Relaxed crystal structures

MgCuGa (Pnma), relaxed in r2SCAN:
{"group": "Pnma", "cell": {"a": 6.315, "b": 3.993, "c": 7.539}, "sites": [["Mg", "4c", 0.0244, 0.25, 0.6765], ["Cu", "4c", 0.2759, 0.25, 0.3603], ["Ga", "4c", 0.1575, 0.25, 0.0505]]}

MgCuIn (Pnma), relaxed in r2SCAN:
{"group": "Pnma", "cell": {"a": 6.331, "b": 4.191, "c": 8.339}, "sites": [["Mg", "4c", 0.0309, 0.25, 0.6871], ["Cu", "4c", 0.2596, 0.25, 0.354], ["In", "4c", 0.1718, 0.25, 0.0482]]}

MgCuGa (P-62m), relaxed in r2SCAN:
{"group": "P-62m", "cell": {"a": 7.182, "c": 3.109}, "sites": [["Mg", "3g", 0.6217, 0, 0.5], ["Ga", "3f", 0.2874, 0, 0], ["Cu", "2c", "1/3", "2/3", 0], ["Cu", "1b", 0, 0, 0.5]]}

MgCuGa (F-43m), relaxed in r2SCAN:
{"group": "F-43m", "cell": {"a": 5.925}, "sites": [["Mg", "4b", 0.5, 0.5, 0.5], ["Cu", "4c", 0.25, 0.25, 0.25], ["Ga", "4a", 0, 0, 0]]}

MgCuSi (Pnma), relaxed in r2SCAN:
{"group": "Pnma", "cell": {"a": 6.382, "b": 4.04, "c": 7.038}, "sites": [["Mg", "4c", 0.0041, 0.25, 0.6921], ["Si", "4c", 0.2877, 0.25, 0.3911], ["Cu", "4c", 0.169, 0.25, 0.067]]}

CaMgCu (Pnma), relaxed in r2SCAN:
{"group": "Pnma", "cell": {"a": 7.294, "b": 4.34, "c": 8.58}, "sites": [["Ca", "4c", 0.0348, 0.25, 0.675], ["Cu", "4c", 0.2692, 0.25, 0.3718], ["Mg", "4c", 0.1376, 0.25, 0.059]]}

LiMgCu (Pnma), relaxed in r2SCAN:
{"group": "Pnma", "cell": {"a": 5.169, "b": 4.434, "c": 8.052}, "sites": [["Mg", "4c", 0.0997, 0.25, 0.6429], ["Cu", "4c", 0.1902, 0.25, 0.3043], ["Li", "4c", 0.1194, 0.25, -0.0037]]}

MgCuGe (Pnma), relaxed in r2SCAN:
{"group": "Pnma", "cell": {"a": 6.47, "b": 4.11, "c": 7.222}, "sites": [["Mg", "4c", -0.0078, 0.25, 0.6926], ["Cu", "4c", 0.3329, 0.25, 0.4353], ["Ge", "4c", 0.2182, 0.25, 0.111]]}

MgCuZn (P63/mmc), relaxed in r2SCAN:
{"group": "P6_3/mmc", "cell": {"a": 4.287, "c": 5.667}, "sites": [["Mg", "2a", 0, 0, 0], ["Cu", "2c", "1/3", "2/3", 0.25], ["Zn", "2d", "1/3", "2/3", 0.75]]}

YMgCu (P-62m), relaxed in r2SCAN:
{"group": "P-62m", "cell": {"a": 7.44, "c": 4.005}, "sites": [["Y", "3g", 0.5861, 0, 0.5], ["Mg", "3f", 0.2413, 0, 0], ["Cu", "2c", "1/3", "2/3", 0], ["Cu", "1b", 0, 0, 0.5]]}

MgCuBe (Imma), relaxed in PBE:
{"group": "Imma", "cell": {"a": 4.706, "b": 4.938, "c": 6.695}, "sites": [["Mg", "4e", 0, 0.25, 0.3772], ["Cu", "4a", 0, 0, 0], ["Be", "4d", 0.25, 0.25, 0.75]]}

MgCuSn (Pnma), relaxed in r2SCAN:
{"group": "Pnma", "cell": {"a": 6.751, "b": 4.222, "c": 7.96}, "sites": [["Mg", "4c", 0.0274, 0.25, 0.6751], ["Cu", "4c", 0.2679, 0.25, 0.371], ["Sn", "4c", 0.1733, 0.25, 0.0574]]}
